Relaxed structures: Fm-3m Ag(110) on P4mm BaTiO3(110)

2 cells of Ag(110) on 1 of BaTiO3(110), with [001] along [001]; the film is strained by −1.1% and −2.6% in the plane and +2.0% along its normal. The learned potential PET-MAD placed the film on the substrate, for up to three pairs of terminations. DFT then relaxed up to 6 Å on each side of the interface, with the rest of the substrate held and the rest of the film rigid, and the same atoms of each slab alone.

The interface (Ag16Ba7O21Ti7), relaxed in r2SCAN+rVV10:
51
Lattice="4.0379 0 0 0 5.6231 0 0 0 44.8" pbc="T T F"
O 1.973 1.396 6.751
Ba 4.036 5.618 7.772
O 3.964 2.929 7.934
Ti 2.059 2.592 8.015
O 1.956 4.353 9.258
O 1.985 1.456 9.422
Ti 2.103 5.542 10.728
O 3.947 5.612 10.726
Ba 0.016 2.79 10.771
O 1.974 1.406 12.153
O 1.974 4.217 12.153
Ba 0.013 0 13.559
Ti 2.087 2.812 13.559
O 3.953 2.812 13.559
O 1.974 1.406 14.965
O 1.974 4.217 14.965
Ti 2.087 0 16.371
O 3.953 0 16.371
Ba 0.013 2.812 16.371
O 1.974 1.406 17.777
O 1.974 4.217 17.777
Ba 0.013 0 19.183
Ti 2.087 2.812 19.183
O 3.953 2.812 19.183
O 1.967 1.44 20.582
O 1.978 4.244 20.636
O 3.94 0.047 22.025
Ba 0.013 2.845 21.967
Ti 2.1 5.61 22.003
O 1.976 1.523 23.335
O 1.941 4.417 23.518
Ti 2.085 2.743 24.678
O 3.942 2.977 24.741
Ba 4.031 0.081 24.994
O 1.946 1.564 26.041
Ag 1.98 3.12 27.82
Ag 1.988 0.254 27.959
Ag 4.003 1.696 29.329
Ag 4.002 4.489 29.26
Ag 1.985 0.291 30.797
Ag 1.985 3.109 30.759
Ag 4.005 4.513 32.229
Ag 4.005 1.708 32.253
Ag 1.986 0.301 33.727
Ag 1.986 3.113 33.727
Ag 4.002 1.708 35.183
Ag 4.002 4.52 35.183
Ag 1.982 0.298 36.696
Ag 1.982 3.11 36.696
Ag 3.998 1.704 38.065
Ag 3.998 4.515 38.065

The strained slab of Fm-3m Ag(110) alone (Ag16), relaxed in r2SCAN+rVV10:
16
Lattice="4.0379 0 0 0 5.6231 0 0 0 24" pbc="T T F"
Ag 1.991 0.323 6.928
Ag 1.99 3.136 6.921
Ag 4.012 1.731 8.294
Ag 4.01 4.541 8.299
Ag 1.994 0.327 9.815
Ag 1.993 3.138 9.813
Ag 4.013 1.731 11.264
Ag 4.012 4.541 11.267
Ag 1.993 0.323 12.741
Ag 1.993 3.135 12.741
Ag 4.009 1.73 14.197
Ag 4.009 4.542 14.197
Ag 1.988 0.32 15.71
Ag 1.988 3.131 15.71
Ag 4.005 1.725 17.079
Ag 4.005 4.537 17.079
